Relaxed structures: P-6m2 WN(0001) on Pc Ag2ZnSiS4(010)

14 cells of WN(0001) on 2 of Ag2ZnSiS4(010), with [01-10] along [001]; the film is strained by +3.9% and −1.3% in the plane and −0.8% along its normal. The learned potential PET-MAD placed the film on the substrate, for up to three pairs of terminations. DFT then relaxed up to 6 Å on each side of the interface, with the rest of the substrate held and the rest of the film rigid, and the same atoms of each slab alone.

The interface (24 Ag, 56 N, 48 S, 12 Si, 56 W and 12 Zn atoms), relaxed in r2SCAN+rVV10:
208
Lattice="6.3372 7.8577 0 -6.4669 7.8577 0 0 0 43.2" pbc="T T F"
S -2.709 6.219 6.842
S 3.693 6.219 6.842
S -2.426 9.695 7.166
S 3.976 9.695 7.166
Ag -0.472 5.83 7.721
Ag -0.537 13.687 7.721
S -5.384 7.921 7.768
S 1.018 7.921 7.768
Zn -0.246 1.883 7.906
Zn -0.311 9.741 7.906
Si -3.228 7.889 7.981
Si 3.174 7.889 7.981
Ag -3.052 4.118 8.194
Ag -3.117 11.976 8.194
S 0.747 3.829 8.539
S 0.682 11.687 8.539
S -2.614 7.838 10.068
Ag -0.065 7.834 10.122
S 3.788 7.838 10.068
Ag -0.129 15.692 10.122
Si 0.008 3.986 10.544
Si -0.057 11.844 10.544
S -2.123 4.074 10.614
S -2.188 11.932 10.614
Zn -3.211 5.993 11.319
Zn 3.191 5.993 11.319
S 0.851 5.757 11.369
Ag -3.381 9.839 11.379
Ag 3.022 9.839 11.379
S 0.786 13.615 11.369
S 0.596 2.172 11.514
S 0.531 10.03 11.514
S -2.624 6.128 13.591
S 3.778 6.128 13.591
Ag -0.141 5.905 13.725
S -2.413 9.647 13.748
S 3.99 9.647 13.748
Ag -0.206 13.762 13.725
Zn -0.024 2.027 13.764
Zn -0.089 9.884 13.764
S -5.376 7.997 14.516
S 1.026 7.997 14.516
Si -3.25 7.895 14.615
Si 3.152 7.895 14.615
Ag -3.233 3.929 14.819
Ag 3.169 3.929 14.819
S 0.648 3.872 14.991
S 0.583 11.729 14.991
S -2.586 7.801 16.642
S 3.817 7.801 16.642
Ag 0 0 16.814
Ag -0.065 7.858 16.814
Si -0.017 3.966 17.018
Si -0.082 11.823 17.018
S -2.143 4.068 17.117
S -2.207 11.926 17.117
S 0.821 5.719 17.885
Zn -3.257 5.955 17.869
Zn 3.145 5.955 17.869
Ag -3.375 9.834 17.908
Ag 3.027 9.834 17.908
S 0.756 13.576 17.885
S 0.61 2.199 18.042
S 0.545 10.057 18.042
S 3.806 6.207 20.007
S -2.686 6.173 20.151
Zn -0.162 9.469 20.155
S -2.401 9.821 20.19
Zn 0.033 2.066 20.339
Ag -0.114 6.044 20.347
S 4.01 9.884 20.254
Ag -0.12 14.13 20.265
Si 3.263 8.045 20.938
Si -3.111 8.034 21.118
S 1.142 8.124 21.44
S 1.036 3.952 21.459
S -5.241 8.158 21.479
Ag -2.908 11.916 21.878
Ag 1.869 12.94 22.024
S -0.509 12.21 22.645
S 4.301 7.699 22.733
S -1.902 8.167 22.863
S -2.043 4.36 23.071
Si -0.055 3.996 23.278
Ag 0.902 8.224 24.293
Ag -3.709 8.692 24.423
Ag 3.76 9.396 24.423
Ag -0.161 15.372 24.395
Zn -1.754 6.531 24.496
Zn 3.558 6.636 24.608
Si -0.77 12.613 24.744
S 0.169 2.409 24.895
S 0.657 5.416 24.897
S -4.225 5.964 24.897
S 1.639 10.792 24.925
S -3.344 11.405 24.889
W 0.941 12.488 26.408
W 2.354 5.106 26.534
W 1.878 2.341 26.57
W -0.369 4.031 26.626
W -0.056 6.891 26.728
W 0.524 9.648 26.743
W -1.793 11.308 26.699
W -1.365 14.092 26.732
W -0.896 1.2 26.758
W -2.731 5.68 26.802
W -4.886 7.394 26.759
W 2.764 7.899 26.794
W -2.172 8.513 26.828
W 3.207 10.719 26.793
N 1.289 3.868 28.082
N 0.854 1.058 28.196
N -1.424 2.748 28.222
N -1.017 5.533 28.185
N 1.688 6.643 28.187
N -3.325 7.22 28.213
N 4.445 7.769 28.184
N -0.571 8.373 28.237
N 2.146 9.481 28.206
N -2.88 10.053 28.21
N -0.143 11.142 28.246
N -2.44 12.831 28.197
N 0.281 13.967 28.2
N 2.622 12.274 28.296
W -0.355 4.032 29.533
W 2.332 5.141 29.517
W -4.559 10.219 29.518
W 0.921 12.446 29.525
W -0.793 1.226 29.57
W -2.647 5.701 29.604
W 0.065 6.821 29.565
W -5.003 7.396 29.57
W 2.782 7.937 29.553
W -2.258 8.529 29.577
W 0.479 9.653 29.58
W 3.25 10.767 29.598
W -1.804 11.319 29.571
W -1.366 14.127 29.572
N -1.433 2.727 31.016
N 1.294 3.844 31.008
N -0.996 5.529 31.008
N 1.728 6.656 30.997
N -3.313 7.222 31.007
N 4.455 7.78 30.989
N -0.583 8.331 31.009
N -5.612 8.902 31.006
N 2.158 9.45 31.001
N -2.884 10.016 31.011
N -0.138 11.146 31.027
N 2.594 12.269 31.038
N -2.448 12.823 31.022
N 0.294 13.95 30.996
W -0.802 1.2 32.413
W -0.368 4.006 32.413
W 2.366 5.128 32.413
W -2.668 5.69 32.413
W 0.066 6.812 32.413
W -4.969 7.373 32.413
W 2.8 7.935 32.413
W -2.234 8.496 32.413
W 0.5 9.618 32.413
W -4.535 10.18 32.413
W 3.235 10.741 32.413
W -1.8 11.302 32.413
W 0.934 12.425 32.413
W -1.366 14.108 32.413
N -1.435 2.719 33.761
N 1.299 3.842 33.761
N -1.001 5.526 33.761
N 1.733 6.648 33.761
N -3.302 7.21 33.761
N 4.468 7.771 33.761
N -0.567 8.332 33.761
N -5.602 8.893 33.761
N 2.167 9.455 33.761
N -2.868 10.016 33.761
N -0.133 11.138 33.761
N 2.601 12.261 33.761
N -2.434 12.822 33.761
N 0.301 13.945 33.761
W -0.827 1.251 35.311
W 1.908 2.374 35.311
W -0.393 4.058 35.311
W 2.342 5.18 35.311
W -2.693 5.741 35.311
W 5.076 6.303 35.311
W 0.041 6.864 35.311
W -4.994 7.425 35.311
W 2.776 7.986 35.311
W -2.259 8.548 35.311
W 0.475 9.67 35.311
W 3.21 10.793 35.311
W -1.825 11.354 35.311
W 0.91 12.476 35.311
N 0.829 1.11 36.418
N -1.471 2.794 36.418
N 1.263 3.916 36.418
N 3.998 5.039 36.418
N -1.037 5.6 36.418
N 1.697 6.722 36.418
N -3.337 7.284 36.418
N 4.432 7.845 36.418
N -0.603 8.406 36.418
N 2.132 9.529 36.418
N -2.903 10.09 36.418
N -0.169 11.213 36.418
N 2.566 12.335 36.418
N 0.265 14.019 36.418

The strained slab of P-6m2 WN(0001) alone (56 N and 56 W atoms), relaxed in r2SCAN+rVV10:
112
Lattice="6.3372 7.8577 0 -6.4669 7.8577 0 0 0 23.04" pbc="T T F"
W -0.796 1.212 6.695
W -0.362 4.018 6.695
W 2.372 5.141 6.695
W -2.663 5.702 6.695
W 0.072 6.825 6.695
W -4.963 7.385 6.695
W 2.807 7.947 6.695
W -2.229 8.508 6.695
W 0.506 9.631 6.695
W -4.529 10.192 6.695
W 3.24 10.753 6.695
W -1.794 11.315 6.695
W 0.941 12.437 6.695
W -1.361 14.121 6.695
N 0.852 1.086 8.088
N -1.448 2.77 8.087
N 1.287 3.892 8.087
N 4.021 5.015 8.087
N -1.014 5.576 8.088
N 1.72 6.699 8.088
N -3.314 7.26 8.087
N 4.455 7.821 8.088
N -0.58 8.382 8.088
N 2.155 9.505 8.088
N -2.88 10.066 8.088
N -0.146 11.189 8.088
N 2.589 12.311 8.088
N 0.288 13.995 8.088
W -0.806 1.24 9.475
W -0.371 4.047 9.475
W 2.363 5.169 9.475
W -2.672 5.73 9.475
W 0.062 6.853 9.475
W -4.972 7.414 9.475
W 2.796 7.975 9.475
W -2.238 8.537 9.475
W 0.497 9.659 9.475
W -4.539 10.22 9.475
W 3.231 10.782 9.475
W -1.804 11.343 9.475
W 0.93 12.465 9.475
W -1.37 14.149 9.475
N 0.847 1.049 10.932
N -1.453 2.733 10.932
N 1.281 3.855 10.932
N 4.016 4.978 10.932
N -1.019 5.539 10.932
N 1.715 6.662 10.932
N -3.319 7.223 10.932
N 4.45 7.784 10.932
N -0.585 8.345 10.932
N 2.149 9.468 10.932
N -2.886 10.029 10.932
N -0.151 11.152 10.932
N 2.583 12.274 10.932
N 0.283 13.958 10.932
W -0.817 1.205 12.335
W -0.383 4.012 12.335
W 2.352 5.134 12.335
W -2.683 5.696 12.335
W 0.052 6.818 12.335
W -4.983 7.379 12.335
W 2.786 7.941 12.335
W -2.249 8.502 12.335
W 0.486 9.624 12.335
W -4.549 10.186 12.335
W 3.22 10.747 12.335
W -1.815 11.308 12.335
W 0.92 12.431 12.335
W -1.381 14.114 12.335
N -1.45 2.725 13.682
N 1.285 3.848 13.682
N -1.016 5.532 13.682
N 1.719 6.654 13.682
N -3.316 7.215 13.682
N 4.453 7.777 13.682
N -0.582 8.338 13.682
N -5.616 8.899 13.682
N 2.153 9.46 13.682
N -2.882 10.022 13.682
N -0.147 11.144 13.682
N 2.587 12.267 13.682
N -2.448 12.828 13.682
N 0.287 13.951 13.682
W -0.841 1.257 15.232
W 1.893 2.38 15.232
W -0.407 4.064 15.232
W 2.327 5.186 15.232
W -2.707 5.747 15.232
W 5.062 6.309 15.232
W 0.027 6.87 15.232
W -5.008 7.431 15.232
W 2.762 7.992 15.232
W -2.273 8.554 15.232
W 0.461 9.676 15.232
W 3.196 10.799 15.232
W -1.839 11.36 15.232
W 0.895 12.482 15.232
N 0.815 1.116 16.34
N -1.486 2.8 16.34
N 1.249 3.922 16.34
N 3.984 5.045 16.34
N -1.051 5.606 16.34
N 1.683 6.728 16.34
N -3.352 7.29 16.34
N 4.418 7.851 16.34
N -0.617 8.412 16.34
N 2.117 9.535 16.34
N -2.918 10.096 16.34
N -0.183 11.218 16.34
N 2.551 12.341 16.34
N 0.251 14.025 16.34

The interface (24 Ag, 56 N, 48 S, 12 Si, 56 W and 12 Zn atoms), relaxed in r2SCAN+rVV10:
208
Lattice="6.3372 7.8577 0 -6.4669 7.8577 0 0 0 43.2" pbc="T T F"
S -2.709 6.219 6.97
S 3.693 6.219 6.97
S -2.426 9.695 7.294
S 3.976 9.695 7.294
Ag -0.472 5.83 7.849
Ag -0.537 13.687 7.849
S -5.384 7.921 7.897
S 1.018 7.921 7.897
Zn -0.246 1.883 8.034
Zn -0.311 9.741 8.034
Si -3.228 7.889 8.109
Si 3.174 7.889 8.109
Ag -3.052 4.118 8.323
Ag -3.117 11.976 8.323
S 0.747 3.829 8.667
S 0.682 11.687 8.667
S -2.614 7.838 10.196
S 3.788 7.838 10.196
Ag -0.065 7.834 10.25
Ag -0.129 15.692 10.25
Si 0.008 3.986 10.673
S -2.123 4.074 10.742
Si -0.057 11.844 10.673
S -2.188 11.932 10.742
Zn -3.211 5.993 11.448
Zn 3.191 5.993 11.448
S 0.851 5.757 11.497
Ag -3.381 9.839 11.507
Ag 3.022 9.839 11.507
S 0.786 13.615 11.497
S 0.596 2.172 11.643
S 0.531 10.03 11.643
S -2.624 6.128 13.719
S 3.778 6.128 13.719
Zn -0.024 2.027 13.892
Ag -0.141 5.905 13.853
S -2.413 9.647 13.876
S 3.99 9.647 13.876
Zn -0.089 9.884 13.892
Ag -0.206 13.762 13.853
S -5.376 7.997 14.644
S 1.026 7.997 14.644
Si -3.25 7.895 14.743
Si 3.152 7.895 14.743
Ag -3.233 3.929 14.948
Ag 3.169 3.929 14.948
S 0.648 3.872 15.12
S 0.583 11.729 15.12
S -2.586 7.801 16.77
S 3.817 7.801 16.77
Ag 0 0 16.942
Ag -0.065 7.858 16.942
Si -0.017 3.966 17.146
Si -0.082 11.823 17.146
S -2.143 4.068 17.245
S -2.207 11.926 17.245
S 0.821 5.719 18.014
Zn -3.257 5.955 17.997
Zn 3.145 5.955 17.997
Ag -3.375 9.834 18.036
Ag 3.027 9.834 18.036
S 0.756 13.576 18.014
S 0.61 2.199 18.17
S 0.545 10.057 18.17
S -2.6 6.196 20.233
Ag -0.112 6.234 20.337
S 3.717 6.169 20.265
Ag -0.26 13.8 20.344
Zn -0.033 1.919 20.403
S 3.974 9.628 20.43
S -2.422 9.692 20.402
Zn -0.088 9.937 20.44
S 0.575 3.944 21.227
Si -3.257 7.936 21.284
S -5.39 7.952 21.29
Ag 3.045 11.825 21.267
Ag 3.086 3.946 21.431
Si 3.111 7.917 21.351
S 0.986 8.16 21.439
S 0.576 11.829 21.805
Si 0 3.953 23.275
S -2.592 7.964 23.322
S 3.831 7.723 23.362
S -2.123 4.157 23.507
S -2.218 12.06 23.705
Si -0.132 11.951 23.799
Ag -0.141 15.489 23.787
S 0.79 5.76 23.953
Ag -0.15 8.058 24.023
S 0.591 2.185 24.163
Ag 3.495 9.887 24.543
Ag -3.434 10.034 24.526
Zn 2.947 5.937 24.608
Zn -2.541 6.074 24.621
S 0.788 10.237 24.788
S 1.105 13.542 24.765
N -2.465 6.523 26.528
N 0.695 10.45 26.481
N 1.101 13.308 26.476
N -0.591 2.063 26.644
N 2.159 3.193 26.627
N -2.907 3.744 26.604
N -0.157 4.859 26.63
N 2.619 5.992 26.559
N 5.311 7.118 26.605
N 0.283 7.673 26.581
N -4.761 8.242 26.617
N 3.006 8.805 26.602
N -2.028 9.358 26.584
N -1.571 12.165 26.628
W -1.818 5.008 27.748
W 0.911 6.147 27.737
W -1.387 7.831 27.731
W 1.347 8.926 27.741
W 1.798 11.761 27.74
W 0.045 0.537 27.753
W 0.482 3.343 27.755
W 3.234 4.456 27.753
W -4.122 6.73 27.756
W 3.662 7.283 27.758
W -3.685 9.509 27.772
W 4.081 10.082 27.772
W -0.986 10.629 27.763
W -0.546 13.454 27.77
N 2.16 3.148 29.246
N -2.876 3.711 29.216
N -0.137 4.827 29.241
N 2.593 5.954 29.198
N -2.439 6.514 29.178
N 5.323 7.093 29.232
N 0.288 7.631 29.206
N -4.751 8.208 29.233
N 3.029 8.763 29.229
N -2.012 9.315 29.216
N 0.72 10.44 29.153
N -1.584 12.131 29.239
N 1.148 13.263 29.154
N -0.57 2.032 29.259
W 0.048 0.535 30.629
W 0.483 3.342 30.63
W 3.212 4.466 30.618
W -1.821 5.027 30.612
W 0.919 6.149 30.611
W -4.122 6.702 30.608
W 3.646 7.268 30.616
W -1.382 7.829 30.607
W 1.345 8.958 30.605
W -3.685 9.511 30.624
W 4.082 10.076 30.625
W -0.941 10.635 30.616
W 1.774 11.765 30.597
W -0.513 13.444 30.619
N -0.592 2.059 32.013
N 2.142 3.181 32.013
N -2.893 3.743 32.013
N -0.158 4.865 32.013
N 2.576 5.988 32.013
N -2.458 6.549 32.013
N 5.311 7.11 32.013
N 0.276 7.671 32.013
N -4.759 8.233 32.013
N 3.01 8.794 32.013
N -2.024 9.355 32.013
N 0.71 10.478 32.013
N -1.59 12.161 32.013
N 1.144 13.284 32.013
W 0.042 0.557 33.465
W 0.476 3.363 33.465
W 3.211 4.486 33.465
W -1.824 5.047 33.465
W 0.91 6.169 33.465
W -4.124 6.731 33.465
W 3.645 7.292 33.465
W -1.39 7.853 33.465
W 1.345 8.976 33.465
W -3.69 9.537 33.465
W 4.079 10.098 33.465
W -0.956 10.659 33.465
W 1.779 11.782 33.465
W -0.522 13.466 33.465
N -0.591 2.072 34.817
N 2.144 3.194 34.817
N -2.891 3.756 34.817
N -0.157 4.878 34.817
N 2.578 6.001 34.817
N -2.457 6.562 34.817
N 5.312 7.123 34.817
N 0.277 7.684 34.817
N -4.758 8.246 34.817
N 3.012 8.807 34.817
N -2.023 9.368 34.817
N 0.711 10.491 34.817
N -1.589 12.175 34.817
N 1.146 13.297 34.817
W 0.047 0.544 36.239
W 0.482 3.35 36.239
W 3.216 4.473 36.239
W -1.819 5.034 36.239
W 0.916 6.157 36.239
W -4.119 6.718 36.239
W 3.65 7.279 36.239
W -1.385 7.84 36.239
W 1.35 8.963 36.239
W -3.685 9.524 36.239
W 4.084 10.085 36.239
W -0.951 10.647 36.239
W 1.784 11.769 36.239
W -0.516 13.453 36.239

The strained slab of P-6m2 WN(0001) alone (56 N and 56 W atoms), relaxed in r2SCAN+rVV10:
112
Lattice="6.3372 7.8577 0 -6.4669 7.8577 0 0 0 23.04" pbc="T T F"
N -0.607 2.079 6.713
N 2.128 3.201 6.713
N -2.907 3.763 6.713
N -0.173 4.885 6.713
N 2.562 6.008 6.713
N -2.473 6.569 6.713
N 5.297 7.13 6.713
N 0.262 7.692 6.713
N -4.773 8.253 6.713
N 2.996 8.814 6.713
N -2.039 9.375 6.713
N 0.696 10.498 6.713
N -1.605 12.181 6.713
N 1.13 13.304 6.713
W 0.05 0.521 7.807
W 0.484 3.327 7.808
W 3.219 4.449 7.808
W -1.816 5.011 7.808
W 0.918 6.133 7.808
W -4.117 6.694 7.808
W 3.653 7.256 7.807
W -1.382 7.817 7.807
W 1.353 8.94 7.807
W -3.682 9.501 7.807
W 4.087 10.062 7.807
W -0.948 10.623 7.808
W 1.787 11.746 7.808
W -0.514 13.43 7.808
N -0.554 1.989 9.339
N 2.18 3.112 9.339
N -2.855 3.673 9.339
N -0.12 4.795 9.339
N 2.614 5.918 9.339
N -2.421 6.479 9.339
N 5.349 7.041 9.339
N 0.314 7.602 9.339
N -4.721 8.163 9.339
N 3.048 8.724 9.339
N -1.987 9.286 9.339
N 0.748 10.408 9.339
N -1.553 12.092 9.339
N 1.182 13.214 9.339
W 0.069 0.498 10.707
W 0.503 3.304 10.707
W 3.238 4.427 10.707
W -1.797 4.988 10.707
W 0.938 6.111 10.707
W -4.097 6.672 10.707
W 3.672 7.233 10.707
W -1.363 7.795 10.707
W 1.372 8.917 10.707
W -3.663 9.478 10.707
W 4.106 10.04 10.707
W -0.929 10.601 10.707
W 1.806 11.723 10.707
W -0.495 13.407 10.707
N -0.571 2.028 12.111
N 2.163 3.151 12.111
N -2.871 3.712 12.111
N -0.137 4.835 12.111
N 2.598 5.957 12.111
N -2.437 6.518 12.111
N 5.332 7.08 12.111
N 0.297 7.641 12.111
N -4.738 8.202 12.111
N 3.032 8.763 12.111
N -2.003 9.325 12.111
N 0.731 10.447 12.111
N -1.569 12.131 12.111
N 1.165 13.254 12.111
W 0.063 0.526 13.562
W 0.498 3.333 13.562
W 3.232 4.455 13.562
W -1.803 5.016 13.562
W 0.932 6.139 13.562
W -4.103 6.7 13.562
W 3.666 7.262 13.562
W -1.369 7.823 13.562
W 1.366 8.945 13.562
W -3.669 9.507 13.562
W 4.1 10.068 13.562
W -0.935 10.629 13.562
W 1.8 11.752 13.562
W -0.5 13.435 13.562
N -0.57 2.042 14.914
N 2.165 3.164 14.914
N -2.87 3.725 14.914
N -0.136 4.848 14.914
N 2.599 5.97 14.914
N -2.436 6.532 14.914
N 5.333 7.093 14.914
N 0.298 7.654 14.914
N -4.736 8.215 14.914
N 3.033 8.777 14.914
N -2.002 9.338 14.914
N 0.733 10.46 14.914
N -1.568 12.144 14.914
N 1.167 13.267 14.914
W 0.069 0.513 16.337
W 0.503 3.32 16.337
W 3.237 4.442 16.337
W -1.798 5.004 16.337
W 0.937 6.126 16.337
W -4.098 6.687 16.337
W 3.671 7.249 16.337
W -1.364 7.81 16.337
W 1.371 8.932 16.337
W -3.664 9.494 16.337
W 4.105 10.055 16.337
W -0.93 10.616 16.337
W 1.805 11.739 16.337
W -0.495 13.422 16.337
